Relaxed structures: P212121 Ag2GeO3(001) on P42/mnm SnO2(110)

2 cells of Ag2GeO3(001) on 3 of SnO2(110), with [010] along [1-10]; the film is strained by +3.3% and −3.0% in the plane and −0.5% along its normal. The learned potential PET-MAD placed the film on the substrate, for up to three pairs of terminations. DFT then relaxed up to 6 Å on each side of the interface, with the rest of the substrate held and the rest of the film rigid, and the same atoms of each slab alone.

The interface (40 Ag, 20 Ge, 132 O and 36 Sn atoms), relaxed in r2SCAN+rVV10:
228
Lattice="0 6.7203 0 -9.6145 0 0 0 0 60.48" pbc="T T F"
O -6.411 0 7.394
O -3.206 0 7.394
O -0.001 0 7.394
O -8.012 2.111 8.567
O -4.807 2.111 8.567
O -1.602 2.111 8.567
O -8.013 4.6 8.564
O -4.808 4.6 8.564
O -1.603 4.6 8.564
Sn -8.012 6.716 8.559
Sn -4.808 6.716 8.559
Sn -1.603 6.716 8.559
Sn -6.411 3.356 8.83
Sn -3.206 3.356 8.83
Sn -0.001 3.356 8.83
O -9.613 6.716 10.007
O -6.408 6.716 10.007
O -3.203 6.716 10.007
O -6.41 3.359 10.823
O -3.205 3.359 10.823
O -0.001 3.359 10.823
O -8.012 1.313 12.1
O -4.807 1.313 12.1
O -1.602 1.313 12.1
Sn -8.012 3.358 12.143
Sn -4.808 3.358 12.143
Sn -1.603 3.358 12.143
O -8.012 5.403 12.101
O -4.807 5.403 12.101
O -1.603 5.403 12.101
Sn -6.41 6.718 12.053
Sn -3.205 6.718 12.053
Sn 0 6.718 12.053
O -6.41 3.36 13.399
O -3.205 3.36 13.399
O 0 3.36 13.399
O -6.41 0 14.147
O -3.205 0 14.147
O 0 0 14.147
Sn -8.012 0 15.453
Sn -4.807 0 15.453
Sn -1.602 0 15.453
O -8.012 2.054 15.453
O -4.807 2.054 15.453
O -1.602 2.054 15.453
Sn -6.41 3.36 15.453
Sn -3.205 3.36 15.453
Sn 0 3.36 15.453
O -8.012 4.666 15.453
O -4.807 4.666 15.453
O -1.602 4.666 15.453
O -6.41 0 16.759
O -3.205 0 16.759
O 0 0 16.759
O -6.41 3.36 17.507
O -3.205 3.36 17.507
O 0 3.36 17.507
Sn -6.41 0 18.813
Sn -3.205 0 18.813
Sn 0 0 18.813
O -8.012 1.306 18.813
O -4.807 1.306 18.813
O -1.602 1.306 18.813
Sn -8.012 3.36 18.813
Sn -4.807 3.36 18.813
Sn -1.602 3.36 18.813
O -8.012 5.414 18.813
O -4.807 5.414 18.813
O -1.602 5.414 18.813
O -6.41 3.36 20.119
O -3.205 3.36 20.119
O 0 3.36 20.119
O -6.41 0 20.868
O -3.205 0 20.868
O 0 0 20.868
Sn -8.037 0.002 22.146
Sn -4.787 0 22.143
O -8.018 2.053 22.15
Sn -1.595 0.003 22.219
O -4.804 2.052 22.162
O -1.598 2.052 22.165
Sn -9.612 3.361 22.177
Sn -6.412 3.358 22.16
Sn -3.203 3.361 22.168
O -8.015 4.671 22.168
O -4.808 4.668 22.169
O -1.598 4.671 22.172
O -6.42 0.018 23.396
O -9.601 0.016 23.543
O -3.206 0 23.515
O -9.606 3.346 24.224
O -6.43 3.336 24.192
O -3.194 3.345 24.202
Sn -6.412 0.02 25.359
O -4.855 5.422 25.437
O -4.841 1.281 25.513
Sn -4.827 3.339 25.51
Sn -1.603 3.341 25.545
O -7.962 1.304 25.618
Sn -7.998 3.382 25.561
O -7.973 5.455 25.575
Sn -3.218 6.698 25.607
Sn -9.596 0.026 25.672
O -1.617 1.275 25.663
O -1.586 5.432 25.667
O -9.607 3.348 26.818
O -6.396 3.416 26.825
O -3.234 3.4 26.76
O -3.765 6.606 27.601
O -9.407 6.712 27.739
Ag -5.679 5.311 28.011
Ag -1.013 4.507 28.433
Ag -8.156 3.24 28.786
Ag -3.845 3.276 28.774
Ge -8.383 6.713 29.142
O -7.099 1.254 29.213
Ge -3.249 0.019 29.251
O -2.206 1.429 29.403
O -7.451 5.282 29.449
O -2.594 5.231 29.793
O -4.696 0.173 30.287
O -9.457 0.23 30.543
Ge -5.886 1.475 30.524
O -5.114 3.018 30.457
O -0.13 3.078 30.526
Ge -0.988 1.599 30.687
Ag -6.225 4.959 31.259
Ag -1.331 4.969 31.462
O -6.612 1.31 32.111
O -1.86 1.436 32.201
Ag -8.155 3.036 32.323
Ag -3.443 3.105 32.301
Ag -8.05 6.471 32.855
Ag -3.279 6.494 32.853
O -4.825 4.839 32.989
O -9.531 4.801 33.057
Ag -5.277 1.553 33.873
Ag -0.47 1.553 33.873
Ge -5.635 4.875 34.541
Ge -0.827 4.875 34.541
O -6.822 3.536 34.576
O -2.015 3.536 34.576
O -6.419 6.387 34.819
O -1.612 6.387 34.819
O -8.822 1.752 35.574
O -4.015 1.752 35.574
O -9.229 4.604 35.823
O -4.421 4.604 35.823
Ge -8.04 3.265 35.854
Ge -3.233 3.265 35.854
Ag -7.684 6.589 36.522
Ag -2.877 6.589 36.522
O -7.253 3.328 37.415
O -2.446 3.328 37.415
Ag -5.67 1.676 37.528
Ag -0.862 1.676 37.528
Ag -5.845 5.034 38.088
Ag -1.038 5.034 38.088
O -9.072 6.698 38.196
O -4.265 6.698 38.196
Ag -8.636 3.227 39.092
Ag -3.829 3.227 39.092
O -7.092 1.246 39.793
O -2.284 1.246 39.793
Ge -8.28 6.627 39.754
Ge -3.472 6.627 39.754
O -7.495 5.114 40.028
O -2.688 5.114 40.028
O -5.087 3.026 40.8
O -0.28 3.026 40.8
O -9.496 0.174 41.035
O -4.688 0.174 41.035
Ge -5.875 1.514 41.073
Ge -1.068 1.514 41.073
Ag -6.231 4.912 41.734
Ag -1.424 4.912 41.734
O -6.664 1.447 42.632
O -1.857 1.447 42.632
Ag -8.243 3.106 42.739
Ag -3.436 3.106 42.739
Ag -8.07 6.464 43.304
Ag -3.263 6.464 43.304
O -4.844 4.807 43.413
O -0.037 4.807 43.413
Ag -5.277 1.553 44.304
Ag -0.47 1.553 44.304
O -6.822 3.536 45.007
O -2.015 3.536 45.007
Ge -5.635 4.875 44.972
Ge -0.827 4.875 44.972
O -6.419 6.387 45.25
O -1.612 6.387 45.25
O -8.822 1.752 46.004
O -4.015 1.752 46.004
Ge -8.04 3.265 46.284
Ge -3.233 3.265 46.284
O -9.229 4.604 46.254
O -4.421 4.604 46.254
Ag -7.684 6.589 46.953
Ag -2.877 6.589 46.953
O -7.253 3.328 47.845
O -2.446 3.328 47.845
Ag -5.719 1.61 48.009
Ag -0.911 1.61 48.009
Ag -5.886 5.004 48.502
Ag -1.079 5.004 48.502
O -9.16 6.626 48.69
O -4.353 6.626 48.69
Ag -8.659 3.155 49.418
Ag -3.851 3.155 49.418
O -7.192 1.137 50.245
O -2.384 1.137 50.245
Ge -8.457 6.625 50.308
Ge -3.649 6.625 50.308
O -7.821 5.08 50.731
O -3.014 5.08 50.731
O -5.259 2.971 50.96
O -0.452 2.971 50.96
O -4.855 0.273 51.591
O -0.048 0.273 51.591
Ge -6.086 1.581 51.615
Ge -1.279 1.581 51.615
Ag -5.762 4.944 51.752
Ag -0.954 4.944 51.752
Ag -8.147 3.516 52.434
Ag -3.34 3.516 52.434
O -6.903 1.874 53.068
O -2.096 1.874 53.068

The strained slab of P212121 Ag2GeO3(001) alone (40 Ag, 20 Ge and 60 O atoms), relaxed in r2SCAN+rVV10:
120
Lattice="0 6.7203 0 -9.6145 0 0 0 0 38.4" pbc="T T F"
O -9.183 6.286 6.609
O -4.379 6.29 6.61
Ag -5.627 4.624 7.208
Ag -0.82 4.622 7.208
Ag -8.05 3.179 7.779
Ag -3.243 3.179 7.783
O -7.127 1.124 8.055
O -2.32 1.126 8.054
Ge -8.362 6.538 8.071
Ge -3.555 6.54 8.071
O -7.549 5.131 8.704
O -2.741 5.133 8.702
O -5.272 3.051 8.913
O -0.462 3.051 8.915
Ge -5.926 1.511 9.331
Ge -1.118 1.511 9.331
O -9.463 0.282 9.432
O -4.655 0.283 9.433
Ag -6.136 4.956 10.246
Ag -1.329 4.956 10.246
O -6.674 1.525 10.923
O -1.867 1.525 10.923
Ag -8.242 3.113 11.077
Ag -3.434 3.113 11.079
Ag -8.041 6.551 11.655
Ag -3.233 6.551 11.655
O -9.528 4.81 11.836
O -4.721 4.81 11.836
Ag -5.268 1.563 12.662
Ag -0.461 1.563 12.662
Ge -5.626 4.886 13.33
Ge -0.819 4.886 13.33
O -6.814 3.546 13.365
O -2.006 3.546 13.365
O -6.41 6.397 13.608
O -1.603 6.397 13.608
O -8.813 1.762 14.363
O -4.006 1.762 14.363
Ge -8.031 3.275 14.643
Ge -3.224 3.275 14.643
O -9.22 4.614 14.612
O -4.412 4.614 14.612
Ag -7.675 6.599 15.311
Ag -2.868 6.599 15.311
O -7.244 3.338 16.204
O -2.437 3.338 16.204
Ag -5.661 1.686 16.317
Ag -0.854 1.686 16.317
Ag -5.836 5.044 16.877
Ag -1.029 5.044 16.877
O -9.063 6.708 16.985
O -4.256 6.708 16.985
Ag -8.627 3.237 17.881
Ag -3.82 3.237 17.881
Ge -8.271 6.637 18.543
Ge -3.463 6.637 18.543
O -7.083 1.256 18.582
O -2.276 1.256 18.582
O -7.486 5.124 18.817
O -2.679 5.124 18.817
O -5.078 3.035 19.589
O -0.271 3.035 19.589
O -9.487 0.184 19.824
O -4.679 0.184 19.824
Ge -5.866 1.524 19.862
Ge -1.059 1.524 19.862
Ag -6.222 4.921 20.523
Ag -1.415 4.921 20.523
O -6.655 1.458 21.421
O -1.848 1.458 21.421
Ag -8.234 3.116 21.528
Ag -3.427 3.116 21.528
Ag -8.061 6.474 22.093
Ag -3.254 6.474 22.093
O -4.835 4.817 22.202
O -0.028 4.817 22.202
Ag -5.268 1.563 23.093
Ag -0.461 1.563 23.093
O -6.814 3.546 23.796
O -2.006 3.546 23.796
Ge -5.626 4.886 23.761
Ge -0.819 4.886 23.761
O -6.41 6.397 24.039
O -1.603 6.397 24.039
O -8.813 1.762 24.793
O -4.006 1.762 24.793
O -9.22 4.614 25.043
O -4.412 4.614 25.043
Ge -8.031 3.275 25.073
Ge -3.224 3.275 25.073
Ag -7.675 6.599 25.742
Ag -2.868 6.599 25.742
O -7.244 3.338 26.634
O -2.437 3.338 26.634
Ag -5.71 1.62 26.798
Ag -0.902 1.62 26.798
Ag -5.877 5.014 27.291
Ag -1.07 5.014 27.291
O -9.151 6.636 27.479
O -4.344 6.636 27.479
Ag -8.65 3.165 28.207
Ag -3.843 3.165 28.207
O -7.183 1.147 29.034
O -2.375 1.147 29.034
Ge -8.448 6.635 29.097
Ge -3.64 6.635 29.097
O -7.812 5.09 29.52
O -3.005 5.09 29.52
O -5.25 2.981 29.75
O -0.443 2.981 29.75
O -4.847 0.283 30.38
O -0.039 0.283 30.38
Ge -6.077 1.591 30.404
Ge -1.27 1.591 30.404
Ag -5.753 4.954 30.541
Ag -0.945 4.954 30.541
Ag -8.138 3.526 31.223
Ag -3.331 3.526 31.223
O -6.894 1.884 31.857
O -2.087 1.884 31.857
